Relaxed structures from a DFT study of interstitial H in amorphous In-Ga-Zn oxide (In:Ga:Zn = 1:1:2)

They can include metastable forms and reference structures, such as a clean host or a free molecule. Learned potentials proposed many of the starting structures, and made any amorphous part.

A periodic cell (Ga18HIn18O90Zn36, charge +1), relaxed in r2SCAN:
163
Lattice="12.8108 0 0 0 12.8108 0 0 0 12.8108" pbc="T T T"
Ga 1.461 0.188 0.064
O 10.597 0.213 0.058
Zn 0.245 4.254 0.326
O 6.768 5.184 0.258
O 11.943 5.878 0.34
Ga 3.213 3.204 0.507
Zn 7.302 7.077 0.549
O 3.799 9.056 0.51
O 2.425 1.596 0.699
O 2.06 4.636 0.7
Zn 1.868 8.595 0.731
O 8.714 10.32 0.659
In 4.319 11.253 0.746
Ga 9.091 12.13 0.741
O 5.051 0.436 0.921
O 12.014 2.695 1.033
Ga 6.776 0.839 1.066
O 4.432 6.09 1.333
Ga 11.407 9.877 1.416
O 7.108 2.627 1.598
Ga 10.441 3.544 1.567
O 0.507 12.538 1.566
In 11.533 0.716 2.013
In 5.834 4.464 1.984
Ga 2.711 5.831 1.957
O 10.808 8.221 2.028
Zn 4.936 8.303 1.983
O 4.258 3.146 2.08
O 0.408 9.585 2.063
Zn 3.659 1.001 2.2
Zn 11.561 6.412 2.166
O 1.72 7.35 2.16
O 6.948 7.94 2.175
Zn 7.517 9.91 2.153
O 7.995 12.736 2.157
O 5.634 10.347 2.272
O 10.727 11.427 2.255
O 9.887 2.06 2.454
O 3.291 11.798 2.502
O 10.318 5.003 2.643
In 1.365 11.233 2.938
In 8.097 1.799 3.41
O 6.909 5.237 3.512
Ga 0.603 8.239 3.492
O 2.651 4.982 3.561
Zn 9.808 8.358 3.63
Zn 4.781 11.139 3.683
Zn 8.899 5.05 3.888
O 12.765 6.396 3.943
O 4.726 7.872 3.894
O 8.569 9.854 3.884
Zn 9.759 11.476 3.898
O 12.072 0.96 4.015
O 3.134 1.496 4.044
Zn 3.586 3.369 3.956
In 6.799 7.319 4.274
O 6.334 0.931 4.387
O 1.961 9.236 4.377
O 8.988 6.908 4.611
O 9.104 0.375 4.745
In 1.167 1.283 4.738
Ga 1.276 5.279 4.746
O 11.909 8.668 4.675
O 1.313 11.993 4.808
O 0.782 3.484 4.883
O 8.317 3.396 4.959
Ga 3.353 8.186 5.022
Zn 4.56 0.807 5.242
Zn 6.575 4.213 5.247
Zn 10.762 1.156 5.302
O 4.303 11.604 5.399
O 4.725 3.726 5.5
O 2.618 6.585 5.635
Ga 7.485 0.249 5.681
O 10.235 10.776 5.693
In 11.614 6.781 5.791
O 6.909 8.803 5.887
Ga 8.447 9.986 5.858
Zn 4.315 5.616 6.019
H 9.431 5.901 6.046
O 6.209 6.053 6.031
In 2.344 10.832 6.148
Ga 11.654 9.773 6.181
O 7.28 11.374 6.243
Zn 5.524 10.378 6.446
O 0.341 5.503 6.6
O 10.154 5.457 6.552
O 3.756 9.229 6.556
In 12.695 3.303 6.736
O 0.925 1.45 6.786
Zn 8.752 2.801 6.848
O 10.705 2.242 6.857
O 0.358 10.377 6.987
O 4.2 1.248 7.098
O 7.421 1.385 7.092
O 11.138 8.254 7.214
Zn 6.834 7.428 7.265
Zn 4.188 3.197 7.432
Zn 1.908 6.288 7.503
O 8.841 9.754 7.733
O 3.506 5.006 7.765
Zn 2.397 0.963 7.91
O 2.332 11.754 8.204
O 5.525 11.186 8.273
In 5.871 0.75 8.39
Zn 9.396 5.441 8.374
O 8.339 3.845 8.46
O 8.443 7.104 8.5
Ga 9.828 8.428 8.514
Zn 3.912 8.711 8.472
Ga 0.488 11.363 8.532
Zn 11.289 1.461 8.594
O 5.526 7.635 8.703
O 2.28 7.693 8.685
O 12.5 3.144 8.765
In 7.563 10.838 8.907
O 5.42 2.823 8.968
O 12.071 12.607 9.006
Zn 4.492 5.959 9.104
O 2.526 2.116 9.435
Zn 3.963 11.509 9.445
Ga 6.842 3.761 9.588
O 7.398 12.751 9.628
In 12.404 4.805 9.937
O 10.317 5.112 10.122
O 6.177 5.398 10.139
O 0.311 10.45 10.147
O 4.704 0.335 10.227
O 0.171 6.68 10.197
In 7.128 7.363 10.225
O 10.525 8.45 10.19
O 3.709 9.672 10.242
Zn 0.897 2.07 10.283
O 10.384 1.689 10.364
Zn 9.467 3.355 10.385
Ga 1.924 7.199 10.429
O 7.589 9.374 10.356
Zn 4.124 2.226 10.485
O 9.65 11.423 10.624
Zn 8.901 0.469 10.745
O 3.396 6.196 10.748
Zn 12.315 8.663 10.889
O 7.672 2.865 10.951
Zn 1.99 10.276 11.114
In 11.632 11.83 11.067
Zn 6.21 12.398 11.253
O 0.026 3.426 11.392
O 0.25 0.602 11.535
In 9.294 9.542 11.601
O 1.371 8.47 11.699
Ga 4.832 9.151 11.677
O 4.364 3.497 11.935
O 5.801 7.609 11.894
Zn 11.516 1.935 12.03
In 4.892 5.593 12.03
O 8.658 7.309 11.989
O 5.635 10.749 12.027
In 10.199 5.967 12.09
O 7.729 0.244 12.38
O 11.439 9.94 12.38
O 2.509 11.575 12.398
Zn 7.75 3.521 12.729
O 9.657 3.996 12.725

A periodic cell (Ga18HIn18O90Zn36, charge +1), relaxed in HSE06:
163
Lattice="12.8108 0 0 0 12.8108 0 0 0 12.8108" pbc="T T T"
Ga 1.458 0.185 0.07
O 10.593 0.231 0.089
Zn 0.222 4.252 0.325
O 6.753 5.178 0.256
O 11.902 5.868 0.336
Ga 3.207 3.209 0.506
Zn 7.287 7.073 0.539
O 3.791 9.059 0.506
O 2.44 1.589 0.675
O 2.038 4.617 0.715
Zn 1.865 8.584 0.733
O 8.719 10.332 0.651
In 4.309 11.257 0.731
Ga 9.088 12.14 0.726
O 5.06 0.418 0.938
O 11.996 2.696 1.045
Ga 6.777 0.838 1.064
O 4.416 6.059 1.315
Ga 11.419 9.88 1.433
O 7.106 2.619 1.598
Ga 10.435 3.542 1.595
O 0.51 12.554 1.575
In 11.534 0.721 2.021
In 5.826 4.457 1.97
Ga 2.701 5.821 1.952
Zn 4.938 8.337 1.99
O 4.255 3.146 2.073
O 10.832 8.232 2.073
O 0.418 9.59 2.082
Zn 7.511 9.913 2.145
O 8.002 12.746 2.146
Zn 3.65 1 2.189
Zn 11.544 6.41 2.167
O 1.705 7.336 2.155
O 6.939 7.941 2.169
O 5.623 10.353 2.253
O 10.753 11.425 2.272
O 9.895 2.065 2.501
O 3.27 11.789 2.477
O 10.313 5.001 2.663
In 1.352 11.246 2.935
In 8.092 1.791 3.409
O 6.882 5.23 3.497
Ga 0.607 8.237 3.502
O 2.654 4.981 3.559
Zn 9.773 8.347 3.632
Zn 4.745 11.139 3.657
Zn 3.579 3.36 3.948
Zn 8.883 5.055 3.898
O 4.719 7.889 3.897
O 8.559 9.861 3.877
Zn 9.757 11.471 3.898
O 12.098 0.976 4.009
O 3.134 1.486 4.043
O 12.779 6.398 3.966
In 6.773 7.314 4.266
O 6.35 0.944 4.408
O 1.965 9.226 4.381
O 8.917 6.916 4.596
O 9.111 0.379 4.746
In 1.178 1.276 4.746
Ga 1.282 5.274 4.74
O 11.939 8.649 4.718
O 1.325 11.99 4.801
O 0.803 3.484 4.902
O 8.305 3.391 4.956
Ga 3.346 8.182 5.029
Zn 4.563 0.794 5.246
Zn 6.566 4.223 5.229
Zn 10.762 1.195 5.266
O 4.29 11.591 5.383
O 4.723 3.716 5.493
O 2.626 6.576 5.633
Ga 7.501 0.251 5.689
O 10.223 10.747 5.687
In 11.692 6.801 5.848
O 6.899 8.805 5.882
Ga 8.43 9.988 5.851
Zn 4.314 5.6 6.015
H 9.452 6.021 5.995
O 6.2 6.059 6.02
In 2.335 10.826 6.143
Ga 11.65 9.774 6.194
O 7.269 11.376 6.22
Zn 5.514 10.38 6.426
O 10.148 5.549 6.516
O 0.361 5.489 6.621
O 3.735 9.232 6.556
In 12.725 3.294 6.744
O 0.961 1.462 6.783
O 10.727 2.258 6.843
Zn 8.758 2.8 6.839
O 0.351 10.399 6.984
O 4.232 1.235 7.111
O 7.45 1.366 7.113
O 11.145 8.271 7.243
Zn 6.829 7.429 7.259
Zn 4.226 3.193 7.42
Zn 1.942 6.263 7.507
O 8.824 9.761 7.731
O 3.536 4.999 7.77
Zn 2.422 0.959 7.919
O 2.334 11.748 8.196
Zn 9.392 5.463 8.34
O 5.521 11.164 8.262
In 5.898 0.757 8.402
O 8.34 3.863 8.448
O 8.44 7.12 8.511
Ga 9.819 8.45 8.522
Zn 3.911 8.716 8.473
Ga 0.496 11.365 8.535
Zn 11.298 1.458 8.584
O 5.533 7.647 8.706
O 2.301 7.667 8.695
O 12.505 3.155 8.762
In 7.516 10.797 8.892
O 5.439 2.823 8.965
O 12.095 12.616 9.014
Zn 4.49 5.978 9.117
Zn 3.971 11.514 9.434
O 2.519 2.083 9.464
Ga 6.84 3.785 9.582
O 7.409 12.703 9.617
In 12.382 4.793 9.949
O 10.308 5.108 10.113
O 6.183 5.414 10.137
O 0.316 10.454 10.148
O 4.733 0.335 10.211
O 0.183 6.649 10.185
In 7.129 7.375 10.228
O 10.525 8.476 10.191
O 3.707 9.68 10.243
O 10.374 1.689 10.347
Zn 0.884 2.065 10.295
Zn 9.448 3.343 10.312
Ga 1.922 7.181 10.431
O 7.618 9.373 10.361
Zn 4.13 2.226 10.479
Zn 8.912 0.442 10.729
O 9.693 11.429 10.673
O 3.397 6.192 10.762
O 7.67 2.892 10.936
Zn 12.315 8.662 10.891
Zn 1.99 10.26 11.12
In 11.66 11.824 11.074
Zn 6.223 12.385 11.251
O 0.001 3.42 11.393
O 0.238 0.594 11.552
In 9.313 9.549 11.608
O 1.37 8.453 11.695
Ga 4.817 9.149 11.68
O 4.35 3.504 11.934
O 5.794 7.611 11.881
Zn 11.49 1.933 12.039
In 4.891 5.59 12.029
O 8.663 7.295 11.99
O 5.615 10.747 12.019
In 10.165 5.924 12.09
O 7.728 0.254 12.375
O 11.453 9.937 12.4
O 2.501 11.575 12.395
Zn 7.748 3.517 12.723
O 9.646 3.984 12.759

A periodic cell (Ga18HIn18O90Zn36, charge +1), relaxed in r2SCAN:
163
Lattice="12.8108 0 0 0 12.8108 0 0 0 12.8108" pbc="T T T"
O 10.645 0.203 0.032
Ga 1.448 0.192 0.089
Zn 0.227 4.277 0.334
O 6.795 5.123 0.26
O 11.93 5.902 0.398
O 3.764 9.045 0.445
Zn 7.358 7.005 0.496
O 8.68 10.292 0.507
Ga 3.209 3.199 0.554
Ga 9.15 12.089 0.635
O 2.447 1.575 0.742
O 2.056 4.627 0.74
Zn 1.809 8.567 0.741
In 4.238 11.249 0.753
O 5.073 0.384 1.048
Ga 6.8 0.789 1.147
O 12.045 2.669 1.069
O 4.443 6.056 1.377
Ga 11.405 9.834 1.412
Zn 7.168 9.881 1.486
Ga 10.474 3.507 1.619
O 0.494 12.479 1.573
O 7.148 2.569 1.652
Zn 4.792 8.189 1.892
In 11.526 0.659 2.05
In 5.897 4.405 1.998
Ga 2.703 5.803 2.018
O 0.417 9.579 2.031
O 4.268 3.165 2.127
O 6.897 7.955 2.068
O 10.708 8.246 2.062
Zn 11.444 6.435 2.214
O 1.783 7.364 2.21
O 10.602 11.373 2.169
O 8.045 12.584 2.152
Zn 3.63 0.991 2.267
O 5.537 10.313 2.267
O 9.858 1.971 2.385
O 3.237 11.796 2.534
O 10.326 4.937 2.709
In 1.309 11.232 3.044
In 8.174 1.833 3.503
O 7.037 5.24 3.481
Ga 0.619 8.261 3.514
Zn 9.153 11.541 3.461
O 2.526 4.939 3.62
Zn 4.766 11.21 3.665
O 4.63 7.839 3.792
Zn 10.041 8.495 3.843
Zn 3.585 3.401 3.986
O 12.683 6.495 3.953
O 12.02 0.755 4.057
O 3.072 1.545 4.087
Zn 9.07 5.063 4.136
In 6.613 7.23 4.098
O 6.329 0.923 4.355
O 1.984 9.31 4.357
O 8.859 9.908 4.477
O 11.964 8.945 4.568
Ga 1.085 5.217 4.719
O 9.029 0.246 4.775
In 1.056 1.371 4.755
O 0.402 3.482 4.762
O 9.479 6.863 4.779
O 1.375 12.057 4.902
O 8.351 3.389 5.014
Ga 3.358 8.255 5.019
H 7.531 9.257 5.249
Zn 4.54 0.913 5.264
Zn 6.625 4.214 5.259
O 4.444 11.688 5.413
O 4.779 3.741 5.486
Zn 10.899 0.395 5.555
O 2.731 6.667 5.641
Ga 7.4 0.268 5.717
O 6.755 8.789 5.654
In 11.368 6.577 5.789
O 6.25 6.087 5.939
Zn 4.326 5.631 6.004
Ga 11.961 9.783 6.193
Ga 9.123 10.627 6.174
In 2.482 10.939 6.205
O 10.833 11.269 6.172
Zn 5.603 10.43 6.449
O 0.438 5.549 6.504
O 3.853 9.3 6.537
O 7.454 11.409 6.453
In 12.294 3.383 6.657
O 0.846 1.603 6.782
O 10.637 4.861 6.757
O 10.639 1.862 6.853
Zn 8.854 2.688 6.872
O 4.175 1.29 7.131
O 7.319 1.439 7.086
O 11.196 8.254 7.083
O 0.643 10.219 7.114
Zn 6.962 7.408 7.16
Zn 1.929 6.35 7.43
Zn 4.2 3.225 7.471
O 3.571 5.025 7.755
O 8.94 9.759 7.784
Zn 2.301 1.103 7.887
Zn 9.479 5.351 8.189
O 2.39 11.867 8.241
O 5.522 11.189 8.281
In 5.849 0.766 8.443
O 8.343 3.802 8.444
O 8.546 7.055 8.376
Ga 9.943 8.363 8.434
Zn 4.004 8.73 8.453
Zn 11.346 1.374 8.607
O 5.643 7.643 8.607
Ga 0.594 11.325 8.587
O 12.462 3.102 8.733
O 2.413 7.661 8.694
In 7.548 10.82 8.916
O 5.412 2.819 9.029
O 12.141 12.535 9.034
Zn 4.533 5.999 9.083
O 2.528 2.109 9.501
Zn 3.952 11.556 9.463
Ga 6.867 3.743 9.593
O 7.396 12.727 9.657
In 12.373 4.793 9.837
O 10.296 5.106 10.101
O 6.216 5.393 10.127
O 0.222 6.643 10.147
O 10.609 8.421 10.113
In 7.197 7.312 10.164
O 3.798 9.696 10.247
O 0.379 10.423 10.198
O 4.74 0.318 10.31
Zn 0.87 2.125 10.294
Zn 9.491 3.326 10.257
O 7.618 9.328 10.32
O 10.403 1.662 10.365
Ga 1.972 7.143 10.41
Zn 4.121 2.216 10.537
Zn 8.909 0.479 10.736
O 3.462 6.176 10.75
O 9.674 11.428 10.658
O 7.716 2.842 10.945
Zn 12.376 8.624 10.872
In 11.676 11.827 11.078
Zn 2.055 10.217 11.15
Zn 6.238 12.352 11.308
O 12.79 3.481 11.389
In 9.377 9.482 11.506
O 0.264 0.629 11.553
O 1.412 8.41 11.689
Ga 4.888 9.135 11.679
O 8.704 7.264 11.933
O 5.851 7.583 11.87
Zn 11.511 1.961 12.05
O 4.382 3.475 11.996
In 4.928 5.56 12.039
In 10.23 5.883 12.077
O 5.744 10.69 12.182
O 7.74 0.256 12.425
O 11.446 9.884 12.366
O 2.526 11.607 12.361
Zn 7.811 3.446 12.739
O 9.691 3.95 12.776

A periodic cell (Ga18HIn18O90Zn36, charge +1), relaxed in HSE06:
163
Lattice="12.8108 0 0 0 12.8108 0 0 0 12.8108" pbc="T T T"
O 10.644 0.202 0.047
Ga 1.45 0.187 0.104
Zn 0.21 4.274 0.335
O 6.77 5.12 0.266
O 11.895 5.891 0.388
O 3.749 9.053 0.428
Zn 7.344 7.002 0.485
O 8.675 10.295 0.489
Ga 3.203 3.206 0.56
Ga 9.156 12.084 0.647
O 2.46 1.572 0.729
Zn 1.801 8.557 0.733
In 4.237 11.258 0.736
O 2.037 4.614 0.766
O 5.084 0.373 1.073
O 12.027 2.666 1.078
Ga 6.807 0.779 1.164
O 4.425 6.051 1.382
Ga 11.406 9.831 1.415
Zn 7.174 9.867 1.482
Ga 10.456 3.493 1.621
O 0.498 12.494 1.593
O 7.141 2.562 1.669
Zn 4.785 8.207 1.876
In 5.892 4.407 1.997
Ga 2.69 5.798 2.028
O 0.416 9.585 2.042
In 11.524 0.659 2.056
O 4.263 3.188 2.129
O 6.89 7.95 2.063
O 10.71 8.256 2.077
Zn 11.419 6.436 2.207
O 1.769 7.358 2.204
O 5.532 10.317 2.232
O 10.598 11.371 2.161
O 8.047 12.573 2.157
Zn 3.617 0.988 2.264
O 9.855 1.962 2.403
O 3.221 11.787 2.508
O 10.299 4.934 2.686
In 1.307 11.233 3.043
In 8.177 1.839 3.515
O 7.017 5.26 3.47
Ga 0.621 8.261 3.516
Zn 9.166 11.543 3.468
O 2.493 4.938 3.635
Zn 4.74 11.196 3.632
O 4.624 7.896 3.781
O 12.663 6.498 3.939
Zn 10.068 8.491 3.872
Zn 3.579 3.407 3.988
O 12.029 0.72 4.056
O 3.061 1.552 4.085
Zn 9.072 5.079 4.128
In 6.567 7.238 4.085
O 6.347 0.951 4.375
O 1.982 9.312 4.351
O 8.872 9.906 4.482
O 11.983 8.941 4.589
O 0.316 3.451 4.734
Ga 1.004 5.164 4.661
O 9.031 0.251 4.776
In 1.046 1.365 4.751
O 9.543 6.845 4.797
O 1.397 12.06 4.89
O 8.354 3.398 5.01
Ga 3.361 8.28 5.025
Zn 6.63 4.232 5.244
H 7.541 9.251 5.227
Zn 4.536 0.907 5.259
O 4.44 11.686 5.382
O 4.788 3.744 5.474
Zn 10.895 0.396 5.556
O 6.768 8.783 5.628
Ga 7.409 0.273 5.721
O 2.801 6.697 5.658
In 11.39 6.576 5.821
O 6.268 6.1 5.922
Zn 4.349 5.631 6.016
Ga 11.96 9.785 6.205
Ga 9.117 10.625 6.176
In 2.479 10.955 6.205
O 10.825 11.262 6.181
Zn 5.6 10.452 6.433
O 7.451 11.407 6.43
O 0.464 5.537 6.454
O 3.845 9.336 6.539
In 12.3 3.378 6.669
O 0.898 1.653 6.762
O 10.688 4.88 6.821
O 10.651 1.865 6.857
Zn 8.859 2.693 6.876
O 4.208 1.284 7.135
O 7.348 1.418 7.106
O 11.196 8.261 7.096
O 0.64 10.245 7.112
Zn 6.966 7.413 7.155
Zn 1.961 6.321 7.396
Zn 4.241 3.223 7.454
O 3.599 5.014 7.76
O 8.928 9.766 7.785
Zn 2.328 1.114 7.888
Zn 9.482 5.355 8.217
O 2.394 11.872 8.231
O 5.536 11.193 8.272
O 8.338 3.811 8.448
O 8.548 7.063 8.386
Ga 9.934 8.374 8.439
Zn 3.994 8.728 8.443
In 5.877 0.776 8.456
Zn 11.34 1.378 8.619
O 5.647 7.652 8.602
Ga 0.604 11.335 8.591
O 12.473 3.102 8.738
O 2.432 7.62 8.692
In 7.526 10.8 8.911
O 5.429 2.821 9.026
O 12.173 12.555 9.048
Zn 4.518 6.014 9.098
Zn 3.967 11.568 9.448
O 2.526 2.089 9.521
Ga 6.862 3.766 9.594
O 7.414 12.697 9.655
In 12.358 4.771 9.858
O 10.297 5.087 10.126
O 6.214 5.411 10.13
O 0.229 6.608 10.127
O 10.607 8.433 10.111
In 7.188 7.325 10.162
O 3.79 9.706 10.234
O 0.383 10.429 10.196
O 4.766 0.326 10.295
Zn 0.867 2.109 10.303
Zn 9.466 3.314 10.268
O 7.644 9.325 10.314
O 10.393 1.661 10.369
Ga 1.962 7.124 10.401
Zn 4.128 2.226 10.53
Zn 8.928 0.44 10.743
O 9.717 11.42 10.668
O 3.456 6.178 10.77
O 7.691 2.866 10.948
Zn 12.374 8.625 10.866
In 11.698 11.82 11.082
Zn 2.055 10.206 11.153
Zn 6.252 12.359 11.309
O 12.787 3.467 11.395
In 9.39 9.488 11.504
O 0.261 0.614 11.573
O 1.405 8.396 11.675
Ga 4.867 9.14 11.669
O 8.7 7.25 11.931
O 5.838 7.593 11.859
O 4.362 3.491 11.998
In 4.919 5.565 12.044
Zn 11.509 1.945 12.057
In 10.198 5.857 12.088
O 5.716 10.697 12.153
O 7.743 0.258 12.436
O 11.452 9.881 12.373
O 2.518 11.604 12.364
Zn 7.789 3.44 12.747
O 9.667 3.937 12.786

A periodic cell (Ga18HIn18O90Zn36, charge +1), relaxed in r2SCAN:
163
Lattice="12.8108 0 0 0 12.8108 0 0 0 12.8108" pbc="T T T"
O 10.512 0.282 0.05
Zn 0.224 4.197 0.253
O 9.545 4.296 0.253
O 6.676 5.186 0.271
Ga 3.169 3.202 0.491
Zn 7.243 7.068 0.509
O 3.773 9.064 0.542
O 2.433 1.563 0.606
O 8.669 10.317 0.642
O 1.994 4.603 0.716
Zn 1.843 8.707 0.726
In 4.292 11.271 0.781
Ga 9.077 12.11 0.77
O 11.935 2.704 0.941
O 5.043 0.445 0.964
Ga 6.766 0.856 1.12
Ga 11.494 9.966 1.332
O 4.323 6.1 1.35
Zn 12.2 6.747 1.449
O 0.42 12.638 1.479
O 7.09 2.641 1.639
Ga 10.55 3.726 1.67
O 10.976 8.229 1.747
Ga 2.588 5.847 1.942
O 1.33 7.24 1.946
In 11.445 0.81 2.001
In 5.785 4.463 2.013
Zn 4.914 8.386 2.024
O 0.515 9.696 2.007
O 4.197 3.151 2.063
O 8.059 0.017 2.181
Zn 3.61 1.032 2.206
O 6.892 7.894 2.157
Zn 7.532 9.837 2.189
O 10.721 11.466 2.18
O 5.646 10.382 2.333
O 11.329 5.222 2.423
O 3.262 11.843 2.512
O 9.96 2.367 2.702
In 1.289 11.425 2.902
H 10.836 5.659 3.173
In 8.113 1.865 3.447
O 6.933 5.131 3.535
Zn 10.098 8.265 3.49
O 2.568 5.076 3.583
Ga 0.594 8.361 3.559
O 8.777 9.685 3.739
Zn 4.804 11.28 3.711
Zn 3.463 3.436 3.9
O 4.715 7.877 3.905
Zn 9.798 11.401 3.854
O 12.01 0.894 4.004
O 2.999 1.562 4.025
In 6.674 7.114 4.177
O 6.286 0.972 4.349
O 9.989 6.474 4.342
O 0.187 6.687 4.316
O 11.84 9.014 4.394
O 2.051 9.216 4.388
O 9.045 0.301 4.681
In 1.054 1.394 4.806
O 1.22 12.057 4.812
O 0.627 3.568 4.928
Ga 1.304 5.342 4.912
Zn 9.261 4.876 5.009
Ga 3.395 8.14 5.108
O 8.261 3.289 5.185
Zn 6.485 4.094 5.207
Zn 4.522 1.113 5.27
Zn 10.73 0.942 5.354
O 4.66 3.565 5.424
O 4.197 11.803 5.385
Ga 7.393 0.025 5.513
O 7.604 8.191 5.683
Ga 8.484 9.824 5.737
O 10.161 10.832 5.727
O 7.073 11.052 5.672
O 2.755 6.55 5.779
In 11.544 6.644 5.847
O 6.155 5.914 6.038
In 2.316 10.837 6.039
Zn 4.294 5.386 6.14
Ga 11.621 9.795 6.053
O 3.857 9.317 6.538
Zn 5.362 10.668 6.499
O 10.509 4.936 6.63
In 12.375 3.459 6.744
O 0.414 5.509 6.731
O 0.752 1.526 6.846
O 10.597 2.021 6.894
O 0.356 10.285 6.903
Zn 8.655 2.461 6.998
O 11.016 8.264 7.046
O 7.415 0.975 7.067
O 4.133 1.276 7.167
Zn 6.92 7.268 7.21
Zn 1.889 6.326 7.619
O 8.692 9.745 7.696
Zn 2.277 0.897 7.814
Zn 3.86 3.1 7.879
O 3.472 4.957 7.896
Zn 9.455 5.303 8.213
O 2.317 11.718 8.15
O 5.624 11.267 8.308
In 5.826 0.721 8.417
Ga 9.763 8.419 8.423
Zn 4.043 8.753 8.448
O 8.298 3.728 8.464
O 8.515 6.979 8.487
Ga 0.49 11.246 8.457
Zn 11.379 1.367 8.561
O 5.611 7.611 8.623
O 2.429 7.77 8.68
O 12.402 3.169 8.794
O 12.019 12.448 8.908
O 5.447 2.746 9.09
Zn 4.522 5.992 9.114
In 7.741 10.939 9.059
O 2.586 2.138 9.332
Zn 3.943 11.497 9.421
O 7.363 0.029 9.729
Ga 6.84 3.742 9.677
O 0.263 6.721 9.839
In 12.389 4.856 10.038
Zn 0.899 2.123 10.108
O 10.281 5.056 10.087
O 10.501 8.477 10.1
O 0.335 10.364 10.074
Zn 9.496 3.271 10.155
O 6.182 5.397 10.152
In 7.143 7.36 10.186
O 3.745 9.687 10.246
O 4.631 0.278 10.286
O 10.406 1.623 10.331
Ga 1.961 7.235 10.384
O 7.581 9.369 10.372
Zn 4.108 2.135 10.583
O 9.573 11.417 10.555
O 3.382 6.184 10.741
Zn 12.328 8.587 10.704
Zn 8.881 0.523 10.863
O 7.783 2.929 11.029
In 11.608 11.786 10.952
Zn 1.981 10.245 11.094
O 0.106 3.36 11.343
Zn 6.168 12.401 11.309
O 0.247 0.562 11.396
In 9.301 9.525 11.609
O 1.334 8.431 11.679
Ga 4.837 9.165 11.701
O 4.315 3.5 11.923
O 5.773 7.606 11.859
Zn 11.55 1.888 11.956
In 4.841 5.603 12.05
In 10.108 5.986 11.993
O 8.608 7.348 11.963
O 5.63 10.747 12.097
O 11.44 10.031 12.291
O 7.684 0.232 12.429
O 2.454 11.524 12.419
O 12.082 5.892 12.514
Ga 1.419 0.187 12.787
Zn 7.778 3.566 12.808
